Relaxed structures from a DFT study of these cases:
- a bilayer of α-In2Se3 (fourfold side up) on α-In2Se3 (fourfold side down) in AbBcA BaCcB stacking; sites lettered from the bottom, anions in capitals
- a bilayer of α-In2Se3 (fourfold side up) on α-In2Se3 (fourfold side down) midway between AbBcA BaCcB and AbBcA CbAaC stacking; sites lettered from the bottom, anions in capitals
- a bilayer of α-In2Se3 (fourfold side up) on α-In2Se3 (fourfold side down) in AbBcA AcBbA stacking; sites lettered from the bottom, anions in capitals
- a bilayer of α-In2Se3 (fourfold side up) on α-In2Se3 (fourfold side down) sliding from AbBcA BaCcB to AbBcA CbAaC stacking; sites lettered from the bottom, anions in capitals
- a bilayer of α-In2Se3 (fourfold side up) on α-In2Se3 (fourfold side down) with its upper layer shifted 1/6 of the cell's long diagonal from AbBcA AcBbA stacking; sites lettered from the bottom, anions in capitals
- a bilayer of α-In2Se3 (fourfold side up) on α-In2Se3 (fourfold side down) with its upper layer shifted 5/12 of the cell's long diagonal from AbBcA AcBbA stacking; sites lettered from the bottom, anions in capitals

They can include metastable forms, forms that only their symmetry keeps from distorting, and reference structures, such as a clean host or a free molecule. Many lattices were held, and may come from another functional.

A free-standing sheet (4 In and 6 Se atoms), relaxed in r2SCAN+rVV10:
10
Lattice="3.4881 -2.0138 0 3.4881 2.0138 0 0 0 31" pbc="T T F"
Se 0 0 6.8
In 2.325 0 8.045
Se 2.325 0 10.554
In 4.651 0 12.24
Se 0 0 13.556
Se 0 0 17.444
In 4.651 0 18.76
Se 2.325 0 20.446
In 2.325 0 22.955
Se 0 0 24.2

A free-standing sheet (4 In and 6 Se atoms), relaxed in r2SCAN+rVV10 with the layers' lateral shift held:
10
Lattice="3.4881 -2.0138 0 3.4881 2.0138 0 0 0 31" pbc="T T F"
Se 0.15 0 7.048
In 2.482 0 8.293
Se 2.279 0 10.794
In 4.527 0 12.486
Se 6.839 0 13.801
Se 1.308 0 17.201
In 5.956 0 18.515
Se 3.555 0 20.207
In 3.307 0 22.705
Se 0.99 0 23.95

A free-standing sheet (4 In and 6 Se atoms), relaxed in r2SCAN+rVV10 with the layers' lateral shift held:
10
Lattice="3.4881 -2.0138 0 3.4881 2.0138 0 0 0 31" pbc="T T F"
Se 6.902 0 7.179
In 2.248 0 8.424
Se 2.352 0 10.931
In 4.711 0 12.618
Se 0.065 0 13.932
Se 2.868 0 17.067
In 0.543 0 18.382
Se 5.216 0 20.068
In 5.28 0 22.577
Se 2.952 0 23.821

A free-standing sheet (4 In and 6 Se atoms), relaxed in rev-vdW-DF2:
10
Lattice="3.5131 -2.0283 0 3.5131 2.0283 0 0 0 31" pbc="T T F"
Se 0 0 6.78
In 2.342 0 8.047
Se 2.342 0 10.587
In 4.684 0 12.269
Se 0 0 13.609
Se 0 0 17.391
In 4.684 0 18.731
Se 2.342 0 20.413
In 2.342 0 22.953
Se 0 0 24.22

A free-standing sheet (4 In and 6 Se atoms), relaxed in rev-vdW-DF2 with the layers' lateral shift held:
10
Lattice="3.5131 -2.0283 0 3.5131 2.0283 0 0 0 31" pbc="T T F"
Se 0.185 0 7.052
In 2.534 0 8.32
Se 2.286 0 10.848
In 4.534 0 12.539
Se 6.856 0 13.881
Se 1.348 0 17.122
In 6.028 0 18.463
Se 3.598 0 20.154
In 3.291 0 22.677
Se 0.958 0 23.944

A free-standing sheet (4 In and 6 Se atoms), relaxed in rev-vdW-DF2 with the layers' lateral shift held:
10
Lattice="3.5131 -2.0283 0 3.5131 2.0283 0 0 0 31" pbc="T T F"
Se 6.927 0 7.186
In 2.239 0 8.453
Se 2.38 0 10.989
In 4.764 0 12.673
Se 0.085 0 14.013
Se 2.883 0 16.986
In 0.543 0 18.328
Se 5.252 0 20.008
In 5.323 0 22.548
Se 2.979 0 23.815

A free-standing sheet (4 In and 6 Se atoms), relaxed in optB86b-vdW:
10
Lattice="3.505 -2.0236 0 3.505 2.0236 0 0 0 31" pbc="T T F"
Se 0 0 6.779
In 2.337 0 8.05
Se 2.337 0 10.587
In 4.673 0 12.27
Se 0 0 13.612
Se 0 0 17.388
In 4.673 0 18.73
Se 2.337 0 20.413
In 2.337 0 22.95
Se 0 0 24.221

A free-standing sheet (4 In and 6 Se atoms), relaxed in optB86b-vdW with the layers' lateral shift held:
10
Lattice="3.505 -2.0236 0 3.505 2.0236 0 0 0 31" pbc="T T F"
Se 0.062 0 7.258
In 2.401 0 8.529
Se 2.315 0 11.064
In 4.624 0 12.747
Se 6.955 0 14.089
Se 2.176 0 17.029
In 6.898 0 18.359
Se 4.057 0 20.254
In 2.184 0 22.181
Se 6.883 0 23.491

A free-standing sheet (4 In and 6 Se atoms), relaxed in optB86b-vdW:
10
Lattice="3.505 -2.0236 0 3.505 2.0236 0 0 0 31" pbc="T T F"
Se 0 0 7.202
In 2.337 0 8.473
Se 2.337 0 11.01
In 4.673 0 12.692
Se 0 0 14.034
Se 2.337 0 16.965
In 0 0 18.31
Se 4.673 0 19.989
In 4.673 0 22.528
Se 2.337 0 23.798

A free-standing sheet (4 In and 6 Se atoms), relaxed in optB86b-vdW with the layers' lateral shift held:
10
Lattice="3.505 -2.0236 0 3.505 2.0236 0 0 0 31" pbc="T T F"
Se 6.906 0 7.181
In 2.228 0 8.451
Se 2.377 0 10.984
In 4.756 0 12.668
Se 0.088 0 14.01
Se 2.873 0 16.989
In 0.539 0 18.332
Se 5.238 0 20.013
In 5.315 0 22.55
Se 2.976 0 23.821

A free-standing sheet (4 In and 6 Se atoms), relaxed in optB86b-vdW with the layers' lateral shift held:
10
Lattice="3.505 -2.0236 0 3.505 2.0236 0 0 0 31" pbc="T T F"
Se 6.986 0 7.127
In 2.311 0 8.398
Se 2.346 0 10.935
In 4.692 0 12.617
Se 0.022 0 13.96
Se 3.527 0 17.04
In 1.187 0 18.383
Se 5.851 0 20.065
In 5.816 0 22.602
Se 3.481 0 23.873

A free-standing sheet (4 In and 6 Se atoms), relaxed in LDA:
10
Lattice="3.4482 -1.9908 0 3.4482 1.9908 0 0 0 31" pbc="T T F"
Se 0 0 6.927
In 2.299 0 8.172
Se 2.299 0 10.671
In 4.598 0 12.317
Se 0 0 13.636
Se 0 0 17.364
In 4.598 0 18.683
Se 2.299 0 20.329
In 2.299 0 22.828
Se 0 0 24.073

A free-standing sheet (4 In and 6 Se atoms), relaxed in LDA with the layers' lateral shift held:
10
Lattice="3.4482 -1.9908 0 3.4482 1.9908 0 0 0 31" pbc="T T F"
Se 0.156 0 7.207
In 2.461 0 8.453
Se 2.249 0 10.943
In 4.472 0 12.594
Se 6.754 0 13.915
Se 1.275 0 17.086
In 5.866 0 18.407
Se 3.506 0 20.056
In 3.294 0 22.547
Se 1.001 0 23.793

A free-standing sheet (4 In and 6 Se atoms), relaxed in LDA with the layers' lateral shift held:
10
Lattice="3.4482 -1.9908 0 3.4482 1.9908 0 0 0 31" pbc="T T F"
Se 6.811 0 7.366
In 2.21 0 8.611
Se 2.33 0 11.108
In 4.665 0 12.753
Se 0.075 0 14.076
Se 2.837 0 16.924
In 0.54 0 18.248
Se 5.158 0 19.89
In 5.215 0 22.39
Se 2.915 0 23.636

A free-standing sheet (4 In and 6 Se atoms), relaxed in r2SCAN+rVV10 with the layers' lateral shift held:
10
Lattice="3.4881 -2.0138 0 3.4881 2.0138 0 0 0 31" pbc="T T F"
Se 3.48 1.903 7.104
In 2.317 -0.117 8.348
Se 2.325 0.038 10.853
In 4.657 0.093 12.542
Se 3.499 -1.916 13.856
Se 3.499 0.406 17.144
In 1.169 0.411 18.458
Se 5.814 0.466 20.147
In 5.805 0.62 22.652
Se 3.48 0.615 23.896
